Relaxed structures: P4/mbm Ta3B2(100) on P6/mmm TaB2(10-12)

2 cells of Ta3B2(100) on 2 of TaB2(10-12), with [010] along [1-210]; the film is strained by −0.1% and −4.3% in the plane and +1.1% along its normal. The learned potential PET-MAD placed the film on the substrate, for up to three pairs of terminations. DFT then relaxed up to 6 Å on each side of the interface, with the rest of the substrate held and the rest of the film rigid, and the same atoms of each slab alone.

The strained slab of P4/mbm Ta3B2(100) alone (16 B and 24 Ta atoms), relaxed in r2SCAN+rVV10:
40
Lattice="6.1639 0 0 0 6.2812 0 0 0 25.6" pbc="T T F"
Ta 3.382 2.741 7.139
Ta 3.382 5.882 7.139
B 1.869 1.171 7.644
B 1.869 4.312 7.644
Ta 5.547 1.171 7.962
Ta 5.547 4.311 7.962
B 3.19 1.171 8.855
B 3.19 4.312 8.855
Ta 1.321 2.741 9.256
Ta 1.321 5.882 9.256
Ta 4.458 2.741 10.111
Ta 4.458 5.882 10.111
B 0.03 1.171 10.559
B 0.03 4.312 10.559
Ta 2.454 1.171 11.239
Ta 2.454 4.311 11.239
B 4.859 1.171 11.9
B 4.859 4.311 11.9
Ta 0.461 2.742 12.351
Ta 0.461 5.882 12.351
Ta 3.544 2.741 13.25
Ta 3.544 5.881 13.25
B 1.774 1.171 13.689
B 1.774 4.311 13.689
Ta 5.541 1.171 14.347
Ta 5.541 4.311 14.347
B 3.118 1.171 15.025
B 3.118 4.312 15.025
Ta 1.369 2.74 15.476
Ta 1.369 5.881 15.476
Ta 4.421 2.74 16.311
Ta 4.421 5.881 16.311
B 0.107 1.17 16.729
B 0.107 4.311 16.729
Ta 2.458 1.168 17.624
Ta 2.458 4.309 17.624
B 4.92 1.17 17.915
B 4.92 4.311 17.915
Ta 0.269 2.741 18.419
Ta 0.269 5.881 18.419

The interface (48 B and 40 Ta atoms), relaxed in r2SCAN+rVV10:
88
Lattice="6.1639 0 0 0 6.2812 0 0 0 38.4" pbc="T T F"
B 0.003 4.449 7.432
B 3.084 4.449 7.432
B 1.543 5.237 7.685
B 4.625 5.237 7.685
Ta 1.542 2.974 8.261
Ta 4.624 2.974 8.261
B 1.542 0.523 8.486
B 4.624 0.523 8.486
B 0.001 1.267 8.938
B 3.083 1.267 8.938
Ta 0.001 5.211 9.618
Ta 3.083 5.211 9.618
B 0 2.789 10.047
B 3.082 2.789 10.047
B 1.541 3.577 10.51
B 4.623 3.577 10.51
Ta 1.542 1.198 10.943
Ta 4.624 1.198 10.943
B 1.541 5.116 11.444
B 4.623 5.116 11.444
B 0 5.878 11.903
B 3.082 5.878 11.903
Ta 0 3.489 12.356
Ta 3.082 3.489 12.356
B 0 1.113 12.825
B 3.081 1.113 12.824
B 1.541 1.866 13.29
B 4.624 1.859 13.295
Ta 1.537 5.767 13.77
Ta 4.625 5.763 13.753
B 1.54 3.39 14.242
B 4.624 3.385 14.235
B 0.004 4.133 14.714
B 3.077 4.134 14.705
Ta 0.005 1.757 15.172
Ta 3.076 1.764 15.157
B 3.083 5.662 15.625
B 0.008 5.659 15.659
B 1.537 0.148 16.115
B 4.633 0.145 16.068
Ta 4.629 4.042 16.495
Ta 1.543 4.058 16.557
B 1.528 1.702 17.104
B 4.624 1.734 17.056
B 0.003 2.46 17.53
B 3.057 2.476 17.516
Ta 3.137 0.139 17.802
Ta 6.107 0.127 17.928
Ta 4.581 2.816 19.265
Ta 1.652 1.893 19.552
Ta 1.776 4.887 19.753
B 0.192 0.213 20.217
B 0.259 3.379 20.367
Ta 3.939 0.254 20.532
B 1.516 0.266 21.401
B 1.486 3.368 21.525
Ta 5.84 1.817 21.872
Ta 5.823 4.913 21.864
Ta 2.874 1.852 22.646
Ta 2.861 4.921 22.651
B 4.575 0.235 23.154
B 4.59 3.38 23.247
Ta 0.848 0.24 23.815
Ta 0.842 3.379 23.855
B 3.235 0.241 24.444
B 3.256 3.377 24.501
Ta 5.016 1.81 24.945
Ta 5.016 4.95 24.945
Ta 1.935 1.809 25.844
Ta 1.935 4.949 25.844
B 0.166 0.239 26.284
B 0.166 3.379 26.284
Ta 3.932 0.239 26.941
Ta 3.932 3.379 26.941
B 1.509 0.239 27.619
B 1.509 3.38 27.619
Ta 5.924 1.808 28.071
Ta 5.924 4.949 28.071
Ta 2.812 1.808 28.906
Ta 2.812 4.949 28.906
B 4.662 0.238 29.323
B 4.662 3.379 29.323
Ta 0.849 0.236 30.218
Ta 0.849 3.377 30.218
B 3.312 0.238 30.51
B 3.312 3.379 30.51
Ta 4.824 1.809 31.013
Ta 4.824 4.949 31.013

The interface (48 B and 40 Ta atoms), relaxed in r2SCAN+rVV10:
88
Lattice="6.1639 0 0 0 6.2812 0 0 0 38.4" pbc="T T F"
B 0.003 4.449 7.5
B 3.084 4.449 7.5
B 1.543 5.237 7.753
B 4.625 5.237 7.753
Ta 1.542 2.974 8.329
Ta 4.624 2.974 8.329
B 1.542 0.523 8.553
B 4.624 0.523 8.553
B 0.001 1.267 9.006
B 3.083 1.267 9.006
Ta 0.001 5.211 9.685
Ta 3.083 5.211 9.685
B 0 2.789 10.115
B 3.082 2.789 10.115
B 1.541 3.577 10.578
B 4.623 3.577 10.578
Ta 1.542 1.198 11.011
Ta 4.624 1.198 11.011
B 1.541 5.116 11.512
B 4.623 5.116 11.512
B 0 5.878 11.97
B 3.082 5.878 11.97
Ta 0 3.489 12.424
Ta 3.082 3.489 12.424
B 0 1.117 12.897
B 3.085 1.112 12.895
B 1.543 1.866 13.358
B 4.622 1.868 13.361
Ta 1.547 5.765 13.83
Ta 4.622 5.76 13.831
B 1.544 3.388 14.315
B 4.622 3.389 14.322
B 0.001 4.119 14.808
B 3.087 4.13 14.795
Ta 3.084 1.779 15.217
Ta 6.16 1.779 15.21
B 6.16 5.652 15.646
B 3.086 5.656 15.71
B 1.557 0.157 16.104
B 4.609 0.152 16.135
Ta 1.541 4.043 16.668
Ta 4.619 4.048 16.735
B 1.544 1.72 17.146
B 4.623 1.69 17.111
B 3.076 2.454 17.617
B 0.018 2.441 17.678
Ta 0.046 0.08 17.78
Ta 3.035 0.158 17.918
B 0.04 3.795 18.832
Ta 4.564 2.034 19.489
Ta 4.471 5.13 19.731
B 6.146 0.452 19.787
Ta 1.548 2.061 20.128
Ta 1.515 5.162 20.324
B 3.219 0.485 20.904
B 3.221 3.572 20.941
Ta 5.651 3.584 21.531
Ta 5.595 0.481 21.748
B 1.868 0.469 22.17
B 1.868 3.587 22.153
Ta 3.61 2.046 22.684
Ta 3.606 5.158 22.693
Ta 0.58 2.047 23.579
Ta 0.582 5.155 23.57
B 4.952 3.601 24.013
B 4.944 0.456 24.061
Ta 2.54 0.459 24.704
Ta 2.54 3.6 24.704
B 0.131 0.463 25.381
B 0.131 3.604 25.381
Ta 4.528 2.03 25.805
Ta 4.528 5.171 25.805
Ta 1.439 2.031 26.706
Ta 1.439 5.171 26.706
B 3.204 0.46 27.119
B 3.204 3.6 27.119
Ta 5.632 0.46 27.818
Ta 5.632 3.6 27.818
B 1.821 0.458 28.542
B 1.821 3.599 28.542
Ta 3.577 2.029 28.886
Ta 3.577 5.169 28.886
Ta 0.52 2.03 29.85
Ta 0.52 5.17 29.85
B 4.876 0.46 30.049
B 4.876 3.6 30.049
Ta 2.713 0.461 30.918
Ta 2.713 3.602 30.918

The strained slab of P4/mbm Ta3B2(100) alone (16 B and 24 Ta atoms), relaxed in r2SCAN+rVV10:
40
Lattice="6.1639 0 0 0 6.2812 0 0 0 25.6" pbc="T T F"
B 0.087 0.443 7.012
B 0.087 3.584 7.012
Ta 4.615 2.014 7.243
Ta 4.615 5.154 7.243
Ta 1.491 2.014 8.002
Ta 1.491 5.154 8.002
B 3.27 0.443 8.539
B 3.27 3.584 8.539
Ta 5.623 0.443 9.239
Ta 5.623 3.584 9.239
B 1.883 0.443 9.815
B 1.883 3.584 9.815
Ta 3.613 2.013 10.319
Ta 3.613 5.154 10.319
Ta 0.582 2.014 11.2
Ta 0.582 5.154 11.2
B 4.953 0.443 11.656
B 4.953 3.584 11.656
Ta 2.545 0.442 12.333
Ta 2.545 3.583 12.333
B 0.136 0.446 13.01
B 0.136 3.587 13.01
Ta 4.533 2.013 13.433
Ta 4.533 5.154 13.433
Ta 1.444 2.014 14.335
Ta 1.444 5.154 14.335
B 3.209 0.443 14.748
B 3.209 3.583 14.748
Ta 5.637 0.443 15.447
Ta 5.637 3.583 15.447
B 1.825 0.441 16.171
B 1.825 3.582 16.171
Ta 3.582 2.012 16.515
Ta 3.582 5.152 16.515
Ta 0.525 2.013 17.479
Ta 0.525 5.153 17.479
B 4.881 0.443 17.678
B 4.881 3.583 17.678
Ta 2.718 0.444 18.547
Ta 2.718 3.584 18.547
